Relaxed structures: R-3m CaCN2(11-20) on P63/mmc WSe2(0001)

3 cells of CaCN2(11-20) on 10 of WSe2(0001), with [2-201] along [11-20]; the film is strained by +3.9% and −3.6% in the plane and −0.6% along its normal. The learned potential PET-MAD placed the film on the substrate, for up to three pairs of terminations. DFT then relaxed up to 6 Å on each side of the interface, with the rest of the substrate held and the rest of the film rigid, and the same atoms of each slab alone.

The interface (30 C, 30 Ca, 60 N, 80 Se and 40 W atoms), relaxed in r2SCAN+rVV10:
240
Lattice="-6.5986 0 0 -1.6497 -14.2865 0 0 0 56" pbc="T T F"
Se -6.592 -13.341 6.807
Se -3.293 -13.341 6.807
Se -4.942 -10.484 6.807
Se -1.643 -10.484 6.807
Se -6.592 -7.626 6.807
Se -3.293 -7.626 6.807
Se -4.942 -4.769 6.807
Se -1.643 -4.769 6.807
Se -6.592 -1.912 6.807
Se -3.293 -1.912 6.807
W -4.945 -12.388 8.471
W -1.646 -12.388 8.471
W -6.595 -9.531 8.471
W -3.296 -9.531 8.471
W -4.945 -6.674 8.471
W -1.646 -6.674 8.471
W -6.595 -3.817 8.471
W -3.296 -3.817 8.471
W -4.945 -0.959 8.471
W -1.646 -0.959 8.471
Se -6.595 -13.341 10.131
Se -3.296 -13.341 10.131
Se -4.945 -10.484 10.131
Se -1.646 -10.484 10.131
Se -6.595 -7.627 10.131
Se -3.296 -7.627 10.131
Se -4.945 -4.769 10.131
Se -1.646 -4.769 10.131
Se -6.595 -1.912 10.131
Se -3.296 -1.912 10.131
Se -4.949 -12.382 13.447
Se -1.65 -12.382 13.447
Se -6.599 -9.524 13.447
Se -3.299 -9.524 13.447
Se -4.949 -6.667 13.447
Se -1.65 -6.667 13.447
Se -6.599 -3.81 13.447
Se -3.299 -3.81 13.447
Se -4.949 -0.952 13.447
Se -1.65 -0.952 13.447
W -6.599 -13.334 15.113
W -3.299 -13.334 15.113
W -4.949 -10.477 15.113
W -1.65 -10.477 15.113
W -6.599 -7.619 15.113
W -3.299 -7.619 15.113
W -4.949 -4.762 15.113
W -1.65 -4.762 15.113
W -6.599 -1.905 15.113
W -3.299 -1.905 15.113
Se -4.949 -12.382 16.78
Se -1.65 -12.382 16.78
Se -6.599 -9.524 16.78
Se -3.299 -9.524 16.78
Se -4.949 -6.667 16.78
Se -1.65 -6.667 16.78
Se -6.599 -3.81 16.78
Se -3.299 -3.81 16.78
Se -4.949 -0.952 16.78
Se -1.65 -0.952 16.78
Se -6.599 -13.334 19.989
Se -3.299 -13.334 19.989
Se -4.949 -10.477 19.989
Se -1.65 -10.477 19.989
Se -6.599 -7.619 19.989
Se -3.299 -7.619 19.989
Se -4.949 -4.762 19.989
Se -1.65 -4.762 19.989
Se -6.599 -1.905 19.989
Se -3.299 -1.905 19.989
W -4.949 -12.382 21.655
W -1.65 -12.382 21.655
W -6.599 -9.524 21.655
W -3.299 -9.524 21.655
W -4.949 -6.667 21.655
W -1.65 -6.667 21.655
W -6.599 -3.81 21.655
W -3.299 -3.81 21.655
W -4.949 -0.952 21.655
W -1.65 -0.952 21.655
Se -6.599 -13.334 23.321
Se -3.299 -13.334 23.321
Se -4.949 -10.477 23.321
Se -1.65 -10.477 23.321
Se -6.599 -7.619 23.321
Se -3.299 -7.619 23.321
Se -4.949 -4.762 23.321
Se -1.65 -4.762 23.321
Se -6.599 -1.905 23.321
Se -3.299 -1.905 23.321
Se -4.974 -12.389 26.605
Se -1.682 -12.382 26.609
Se -6.628 -9.523 26.608
Se -3.322 -9.525 26.603
Se -4.982 -6.664 26.609
Se -1.67 -6.67 26.61
Se -6.62 -3.818 26.601
Se -3.327 -3.814 26.608
Se -4.978 -0.951 26.601
Se -1.685 -0.948 26.596
W -6.63 -13.331 28.269
W -3.327 -13.339 28.281
W -4.974 -10.483 28.261
W -1.677 -10.482 28.278
W -6.621 -7.619 28.285
W -3.333 -7.613 28.265
W -4.976 -4.766 28.285
W -1.669 -4.763 28.269
W -6.638 -1.908 28.254
W -3.323 -1.904 28.267
Se -4.977 -12.385 29.948
Se -6.617 -9.535 29.93
Se -3.332 -9.515 29.925
Se -1.683 -6.67 29.945
Se -6.625 -3.798 29.941
Se -3.318 -3.803 29.93
Se -4.991 -0.96 29.917
Se -1.677 -0.962 29.94
Se -1.679 -12.386 29.951
Se -4.971 -6.669 29.957
Ca -4.914 -9.639 32.93
N -6.558 -5.518 32.914
Ca -2.187 -4.886 32.904
Ca -5.983 -0.087 32.921
N -3.266 -13.752 32.952
N -2.676 -10.263 32.998
C -1.617 -9.642 33.022
N -7.157 -9.021 33.035
C -5.498 -4.898 32.954
N -4.437 -4.282 32.977
N -3.737 -0.703 32.968
C -2.677 -0.084 32.968
N -7.25 -12.761 34.633
C -6.275 -12.013 34.635
Ca -2.978 -12.016 34.605
N -5.3 -11.266 34.63
N -4.511 -7.995 34.612
Ca -6.835 -7.24 34.599
C -3.537 -7.246 34.623
N -2.563 -6.496 34.628
N -1.755 -3.239 34.588
Ca -4.082 -2.489 34.578
C -0.782 -2.488 34.596
N -6.407 -1.738 34.6
N -3.388 -13.637 36.474
N -2.571 -10.386 36.474
Ca -4.903 -9.624 36.468
C -1.604 -9.624 36.476
N -7.236 -8.863 36.48
N -6.42 -5.618 36.464
C -5.451 -4.858 36.464
Ca -2.154 -4.86 36.462
N -4.483 -4.097 36.466
N -3.674 -0.872 36.459
Ca -6.005 -0.109 36.467
C -2.706 -0.111 36.466
N -7.224 -12.782 38.268
C -6.275 -12.007 38.269
Ca -2.977 -12.006 38.268
N -5.327 -11.23 38.27
N -4.475 -8.02 38.268
Ca -6.827 -7.244 38.268
C -3.526 -7.245 38.269
N -2.578 -6.468 38.27
N -1.726 -3.258 38.268
Ca -4.077 -2.482 38.268
C -0.776 -2.483 38.269
N -6.427 -1.705 38.27
N -3.403 -13.611 40.093
N -2.55 -10.401 40.09
Ca -4.902 -9.625 40.09
C -1.601 -9.626 40.091
N -7.252 -8.849 40.093
N -6.4 -5.639 40.09
C -5.45 -4.864 40.091
Ca -2.152 -4.863 40.09
N -4.503 -4.086 40.093
N -3.65 -0.877 40.09
Ca -6.002 -0.101 40.09
C -2.701 -0.102 40.091
N -7.224 -12.782 41.912
C -6.275 -12.007 41.913
Ca -2.977 -12.006 41.913
N -5.327 -11.23 41.915
N -4.475 -8.02 41.912
Ca -6.827 -7.244 41.913
C -3.526 -7.245 41.913
N -2.578 -6.468 41.915
N -1.726 -3.258 41.912
Ca -4.077 -2.482 41.913
C -0.776 -2.483 41.913
N -6.427 -1.705 41.915
N -3.403 -13.611 43.737
N -2.55 -10.401 43.735
Ca -4.902 -9.625 43.735
C -1.601 -9.626 43.736
N -7.252 -8.849 43.737
N -6.4 -5.639 43.735
C -5.45 -4.864 43.736
Ca -2.152 -4.863 43.735
N -4.503 -4.086 43.737
N -3.65 -0.877 43.735
Ca -6.002 -0.101 43.735
C -2.701 -0.102 43.736
Ca -2.973 -12.006 45.539
Ca -6.822 -7.244 45.539
Ca -4.073 -2.482 45.539
N -7.24 -12.77 45.569
C -6.275 -12.007 45.572
N -5.31 -11.244 45.57
N -4.491 -8.007 45.569
C -3.526 -7.245 45.572
N -2.56 -6.481 45.57
N -1.742 -3.245 45.569
C -0.776 -2.482 45.572
N -6.409 -1.719 45.57
N -3.369 -13.647 47.394
N -2.575 -10.364 47.391
C -1.598 -9.624 47.384
N -7.218 -8.885 47.394
N -6.425 -5.602 47.391
C -5.447 -4.862 47.384
N -4.469 -4.122 47.394
N -3.675 -0.84 47.391
C -2.698 -0.1 47.384
Ca -4.897 -9.628 47.47
Ca -2.148 -4.866 47.47
Ca -5.997 -0.104 47.47
N -7.337 -12.622 49.147
Ca -2.967 -12.005 49.071
N -5.201 -11.409 49.137
N -4.587 -7.859 49.147
Ca -6.816 -7.243 49.071
N -2.452 -6.646 49.137
N -1.838 -3.097 49.147
Ca -4.066 -2.481 49.071
N -6.301 -1.884 49.137
C -6.269 -12.014 49.154
C -3.52 -7.252 49.154
C -0.771 -2.489 49.154

The strained slab of R-3m CaCN2(11-20) alone (30 C, 30 Ca and 60 N atoms), relaxed in r2SCAN+rVV10:
120
Lattice="-6.5986 0 0 -1.6497 -14.2865 0 0 0 30.24" pbc="T T F"
N -3.277 -13.786 7.024
N -2.673 -10.224 7.021
C -1.6 -9.624 7.022
N -7.126 -9.023 7.024
N -6.522 -5.462 7.021
C -5.449 -4.862 7.022
N -4.376 -4.261 7.024
N -3.772 -0.7 7.021
C -2.7 -0.099 7.022
Ca -4.898 -9.621 7.065
Ca -2.149 -4.859 7.065
Ca -5.998 -0.097 7.065
N -7.251 -12.747 8.741
C -6.274 -12.002 8.744
Ca -2.976 -12.003 8.672
N -5.298 -11.257 8.74
N -4.502 -7.985 8.741
Ca -6.825 -7.241 8.672
C -3.525 -7.24 8.744
N -2.548 -6.495 8.74
N -1.752 -3.223 8.741
Ca -4.075 -2.479 8.672
C -0.775 -2.478 8.744
N -6.397 -1.733 8.74
N -3.385 -13.62 10.569
N -2.57 -10.384 10.568
Ca -4.902 -9.621 10.589
C -1.603 -9.621 10.568
N -7.234 -8.857 10.569
N -6.419 -5.622 10.568
C -5.452 -4.859 10.568
Ca -2.152 -4.859 10.589
N -4.485 -4.095 10.569
N -3.669 -0.86 10.568
Ca -6.002 -0.096 10.589
C -2.702 -0.096 10.568
N -7.225 -12.777 12.386
C -6.276 -12.002 12.387
Ca -2.978 -12.001 12.387
N -5.328 -11.224 12.389
N -4.476 -8.014 12.386
Ca -6.827 -7.238 12.387
C -3.526 -7.239 12.387
N -2.579 -6.462 12.389
N -1.727 -3.252 12.386
Ca -4.078 -2.476 12.387
C -0.777 -2.477 12.387
N -6.428 -1.7 12.389
N -3.404 -13.605 14.211
N -2.551 -10.396 14.209
Ca -4.903 -9.62 14.209
C -1.602 -9.621 14.21
N -7.253 -8.843 14.211
N -6.401 -5.633 14.209
C -5.451 -4.858 14.21
Ca -2.153 -4.857 14.209
N -4.503 -4.081 14.211
N -3.651 -0.871 14.209
Ca -6.003 -0.095 14.209
C -2.702 -0.096 14.21
N -7.225 -12.777 16.031
C -6.276 -12.002 16.032
Ca -2.978 -12.001 16.031
N -5.328 -11.224 16.034
N -4.476 -8.014 16.031
Ca -6.827 -7.238 16.031
C -3.526 -7.239 16.032
N -2.579 -6.462 16.034
N -1.727 -3.252 16.031
Ca -4.078 -2.476 16.031
C -0.777 -2.477 16.032
N -6.428 -1.7 16.034
N -3.404 -13.605 17.856
N -2.551 -10.396 17.853
Ca -4.903 -9.62 17.854
C -1.602 -9.621 17.854
N -7.253 -8.843 17.856
N -6.401 -5.633 17.853
C -5.451 -4.858 17.854
Ca -2.153 -4.857 17.854
N -4.503 -4.081 17.856
N -3.651 -0.871 17.853
Ca -6.003 -0.095 17.854
C -2.702 -0.096 17.854
N -7.241 -12.764 19.687
C -6.276 -12.001 19.69
Ca -2.974 -12.001 19.658
N -5.31 -11.238 19.688
N -4.492 -8.002 19.687
Ca -6.823 -7.239 19.658
C -3.526 -7.239 19.69
N -2.561 -6.476 19.688
N -1.742 -3.24 19.687
Ca -4.074 -2.477 19.658
C -0.777 -2.477 19.69
N -6.41 -1.714 19.688
N -3.37 -13.641 21.512
N -2.576 -10.359 21.509
C -1.599 -9.619 21.503
N -7.219 -8.879 21.512
N -6.426 -5.597 21.509
C -5.448 -4.856 21.503
N -4.47 -4.117 21.512
N -3.676 -0.835 21.509
C -2.699 -0.094 21.503
Ca -4.898 -9.623 21.589
Ca -2.149 -4.861 21.589
Ca -5.998 -0.099 21.589
Ca -2.968 -12 23.19
Ca -6.817 -7.238 23.19
Ca -4.067 -2.475 23.19
N -7.338 -12.616 23.266
C -6.27 -12.008 23.273
N -5.202 -11.403 23.255
N -4.588 -7.854 23.266
C -3.521 -7.246 23.273
N -2.453 -6.641 23.255
N -1.839 -3.092 23.266
C -0.771 -2.484 23.273
N -6.302 -1.879 23.255
